Relaxed structures: Fm-3m Li2O(111) on F-43m BP(111)B

4 cells of Li2O(111) on 4 of BP(111)B, with [1-10] along [10-1]; the film is strained by −0.8% and −0.8% in the plane and +0.5% along its normal. The learned potential PET-MAD placed the film on the substrate, for up to three pairs of terminations. DFT then relaxed up to 6 Å on each side of the interface, with the rest of the substrate held and the rest of the film rigid, and the same atoms of each slab alone.

The strained slab of Fm-3m Li2O(111) alone (56 Li and 28 O atoms), relaxed in r2SCAN+rVV10:
84
Lattice="6.4021 0 0 -3.201 5.5444 0 0 0 30.24" pbc="T T F"
Li -0.017 1.833 6.558
Li 3.184 1.833 6.558
Li -1.618 4.606 6.558
Li 1.583 4.606 6.558
O 1.584 0.91 7.189
O 4.785 0.91 7.189
O -0.017 3.682 7.189
O 3.184 3.682 7.189
Li 1.583 2.758 7.856
Li 4.784 2.758 7.856
Li -0.017 5.53 7.856
Li 3.184 5.53 7.856
Li 1.583 0.91 9.175
Li 4.784 0.91 9.175
Li -0.017 3.682 9.175
Li 3.184 3.682 9.175
O 1.584 2.758 9.834
O 4.785 2.758 9.834
O -0.017 5.53 9.834
O 3.184 5.53 9.834
Li -0.017 1.834 10.495
Li 3.184 1.834 10.495
Li -1.618 4.606 10.495
Li 1.583 4.606 10.495
Li 1.584 2.758 11.808
Li 4.785 2.758 11.808
Li -0.017 5.53 11.808
Li 3.184 5.53 11.808
O -0.017 1.834 12.47
O 3.184 1.834 12.47
O -1.617 4.606 12.47
O 1.584 4.606 12.47
Li 1.584 0.91 13.132
Li 4.785 0.91 13.132
Li -0.017 3.682 13.132
Li 3.184 3.682 13.132
Li -0.017 1.834 14.457
Li 3.184 1.834 14.457
Li -1.617 4.606 14.457
Li 1.584 4.606 14.457
O 1.584 0.91 15.119
O 4.785 0.91 15.119
O -0.017 3.682 15.119
O 3.184 3.682 15.119
Li 1.584 2.758 15.781
Li 4.785 2.758 15.781
Li -0.017 5.53 15.781
Li 3.184 5.53 15.781
Li 1.584 0.91 17.106
Li 4.785 0.91 17.106
Li -0.017 3.682 17.106
Li 3.184 3.682 17.106
O 1.584 2.758 17.768
O 4.785 2.758 17.768
O -0.017 5.53 17.768
O 3.184 5.53 17.768
Li -0.017 1.834 18.43
Li 3.184 1.834 18.43
Li -1.617 4.606 18.43
Li 1.584 4.606 18.43
Li 1.585 2.756 19.739
Li 4.786 2.756 19.739
Li -0.016 5.528 19.739
Li 3.185 5.528 19.739
O -0.012 1.833 20.387
O 3.189 1.833 20.387
O -1.613 4.606 20.387
O 1.588 4.606 20.387
Li 1.584 0.908 21.049
Li 4.785 0.908 21.049
Li -0.016 3.68 21.049
Li 3.185 3.68 21.049
Li -0.013 1.834 22.365
Li 3.188 1.834 22.365
Li -1.613 4.606 22.365
Li 1.588 4.606 22.365
O 1.586 0.909 23.027
O 4.787 0.909 23.027
O -0.014 3.681 23.027
O 3.187 3.681 23.027
Li 1.586 2.756 23.661
Li 4.787 2.756 23.661
Li -0.015 5.528 23.661
Li 3.186 5.528 23.661

The interface (36 B, 56 Li, 28 O and 36 P atoms), relaxed in r2SCAN+rVV10:
156
Lattice="6.4021 0 0 -3.201 5.5444 0 0 0 57.6" pbc="T T F"
P 1.602 4.63 7.282
B 4.812 0.741 8.654
B 0.168 3.811 8.655
B 3.041 3.795 8.656
B 1.608 0.942 8.934
P -0.006 1.873 9.14
P 3.224 1.863 9.137
P -1.597 4.618 9.132
P 1.609 4.624 9.653
B -0.007 1.842 11.243
B 3.207 1.867 11.241
B -1.594 4.613 11.227
B 1.591 4.623 11.51
P 3.176 0.03 11.944
P -1.598 2.775 11.903
P -3.175 5.539 11.946
P 1.596 2.757 11.952
B 0 0 13.902
B 3.201 0 13.902
B -1.6 2.772 13.902
B 1.601 2.772 13.902
P 1.601 0.924 14.556
P 4.802 0.924 14.556
P 0 3.696 14.556
P 3.201 3.696 14.556
B 1.601 0.924 16.516
B 4.802 0.924 16.516
B 0 3.696 16.516
B 3.201 3.696 16.516
P 0 1.848 17.169
P 3.201 1.848 17.169
P -1.601 4.62 17.169
P 1.601 4.62 17.169
B 0 1.848 19.129
B 3.201 1.848 19.129
B -1.601 4.62 19.129
B 1.601 4.62 19.129
P 0 0 19.783
P 3.201 0 19.783
P -1.6 2.772 19.783
P 1.601 2.772 19.783
B 0 0 21.743
B 3.201 0 21.743
B -1.601 2.772 21.743
B 1.601 2.772 21.743
P 1.601 0.924 22.396
P 4.802 0.924 22.396
P 0 3.696 22.396
P 3.201 3.696 22.396
B 1.601 0.924 24.357
B 4.802 0.924 24.357
B 0 3.696 24.357
B 3.201 3.696 24.357
P 0 1.848 25.01
P 3.201 1.848 25.01
P -1.601 4.62 25.01
P 1.601 4.62 25.01
B 0 1.842 26.979
B 3.202 1.848 26.963
B -1.605 4.622 26.979
B 1.605 4.623 26.979
P -1.595 2.775 27.63
P 1.596 2.775 27.629
P -3.201 5.544 27.615
P 0 5.539 27.629
B -0.001 0 29.526
B 3.2 0.477 29.519
B 2.013 2.533 29.519
B 4.388 2.533 29.519
P 1.542 0.891 30.352
P 4.859 0.89 30.352
P 3.2 3.763 30.352
Li 1.589 0.928 33.028
Li 4.793 0.928 33.028
Li -0.01 3.701 33.045
Li 3.191 3.703 33.029
O -0.01 1.856 33.745
O 3.191 1.853 33.736
O -1.607 4.623 33.745
O 1.588 4.623 33.745
Li 3.191 0.006 34.38
Li 6.393 0.005 34.377
Li 1.592 2.775 34.38
Li 4.791 2.776 34.379
Li -0.01 1.851 35.718
Li 3.191 1.853 35.725
Li -1.613 4.626 35.718
Li 1.592 4.626 35.718
O 3.191 0.006 36.388
O 6.392 0.005 36.392
O 1.592 2.776 36.388
O 4.79 2.776 36.388
Li 1.589 0.928 37.045
Li 4.793 0.928 37.045
Li -0.01 3.701 37.042
Li 3.191 3.702 37.046
Li 3.191 0.005 38.371
Li 6.392 0.005 38.371
Li 1.59 2.777 38.371
Li 4.791 2.777 38.371
O 1.59 0.929 39.033
O 4.791 0.929 39.033
O -0.01 3.701 39.033
O 3.191 3.701 39.033
Li -0.01 1.853 39.696
Li 3.191 1.853 39.696
Li -1.611 4.625 39.696
Li 1.59 4.625 39.696
Li 1.59 0.929 41.02
Li 4.791 0.929 41.02
Li -0.01 3.701 41.02
Li 3.191 3.701 41.02
O -0.01 1.853 41.683
O 3.191 1.853 41.683
O -1.611 4.625 41.683
O 1.59 4.625 41.683
Li 3.191 0.005 42.345
Li 6.392 0.005 42.345
Li 1.59 2.777 42.345
Li 4.791 2.777 42.345
Li -0.01 1.853 43.669
Li 3.191 1.853 43.669
Li -1.611 4.625 43.669
Li 1.59 4.625 43.669
O 3.191 0.005 44.332
O 6.392 0.005 44.332
O 1.59 2.777 44.332
O 4.791 2.777 44.332
Li 1.59 0.929 44.994
Li 4.791 0.929 44.994
Li -0.01 3.701 44.994
Li 3.191 3.701 44.994
Li 3.193 0.005 46.302
Li 6.394 0.005 46.302
Li 1.592 2.777 46.302
Li 4.793 2.777 46.302
O 1.593 0.933 46.951
O 4.794 0.933 46.951
O -0.007 3.705 46.951
O 3.194 3.705 46.951
Li -0.008 1.852 47.612
Li 3.193 1.852 47.612
Li -1.609 4.624 47.612
Li 1.593 4.624 47.612
Li 1.592 0.933 48.928
Li 4.793 0.933 48.928
Li -0.008 3.705 48.928
Li 3.193 3.705 48.928
O -0.008 1.855 49.591
O 3.193 1.855 49.591
O -1.609 4.627 49.591
O 1.592 4.627 49.591
Li 3.194 0.005 50.224
Li 6.395 0.005 50.224
Li 1.593 2.778 50.224
Li 4.794 2.778 50.224
